Relaxed surfaces of CdClOH (P63mc)

Miller indices refer to the conventional cell with roughly a = 3.6 Å, c = 10.2 Å. A slab's termination, or an adsorbate's site, needn't be the most stable one. Unless it was free, the lattice is the bulk crystal's, which may come from another functional.

A (10-10) slab (8 Cd, 8 Cl, 8 H and 8 O atoms), relaxed in r2SCAN+rVV10:
32
Lattice="3.6739 0 0 0 10.0782 0 0 0 27.1067" pbc="T T F"
H 0 1.912 7.207
O 0 0.987 7.477
Cl 1.837 4.056 7.857
Cd 1.837 0.291 8.321
Cl 0 8.428 9.127
Cd 0 5.096 9.324
O 1.837 5.89 10.409
H 1.837 6.858 10.429
O 1.837 0.763 10.535
H 1.837 1.72 10.681
Cl 0 3.361 11.362
Cd 0 9.906 11.415
Cd 1.837 5.058 12.499
Cl 1.837 8.277 12.542
O 0 0.715 13.514
H 0 1.682 13.463
O 0 5.754 13.593
H 0 6.721 13.644
Cd 1.837 0.018 14.608
Cl 1.837 3.238 14.565
Cd 0 4.867 15.692
Cl 0 8.4 15.745
H 1.837 6.759 16.425
O 1.837 5.802 16.572
O 1.837 0.851 16.698
H 1.837 1.819 16.678
Cd 0 0.057 17.783
Cl 0 3.389 17.98
Cd 1.837 5.33 18.786
Cl 1.837 9.095 19.249
O 0 6.026 19.63
H 0 6.951 19.899

A (10-10) slab (12 Cd, 12 Cl, 12 H and 12 O atoms), relaxed in r2SCAN+rVV10 with the first 12 atoms held:
48
Lattice="3.6739 0 0 0 10.0782 0 0 0 33.4701" pbc="T T F"
Cd 1.837 0.078 14.614
Cl 1.837 3.415 14.614
Cd 0 5.118 15.674
Cl 0 8.454 15.674
O 1.837 0.858 16.735
H 1.837 1.827 16.735
O 1.837 5.897 16.735
H 1.837 6.866 16.735
Cd 0 0.078 17.796
Cl 0 3.415 17.796
Cd 1.837 5.118 18.856
Cl 1.837 8.454 18.856
H 0 2.01 7.228
O 0 1.081 7.485
Cl 1.837 4.181 7.865
Cd 1.837 0.37 8.315
Cl 0 8.533 9.136
Cd 0 5.23 9.324
O 1.837 6 10.422
O 1.837 0.898 10.523
H 1.837 6.968 10.46
H 1.837 1.859 10.641
Cl 0 3.468 11.365
Cd 0 10.076 11.422
Cd 1.837 5.136 12.499
Cl 1.837 8.419 12.502
O 0 0.838 13.55
H 0 1.806 13.538
O 0 5.898 13.566
H 0 6.867 13.573
O 0 0.859 19.904
H 0 1.828 19.897
O 0 5.877 19.92
H 0 6.846 19.932
Cd 1.837 0.097 20.971
Cl 1.837 3.38 20.968
Cd 0 5.037 22.048
Cl 0 8.507 22.105
H 1.837 6.898 22.829
O 1.837 5.937 22.947
O 1.837 0.961 23.048
H 1.837 1.929 23.01
Cd 0 0.191 24.146
Cl 0 3.493 24.334
Cd 1.837 5.409 25.155
Cl 1.837 9.22 25.605
O 0 6.121 25.985
H 0 7.049 26.243
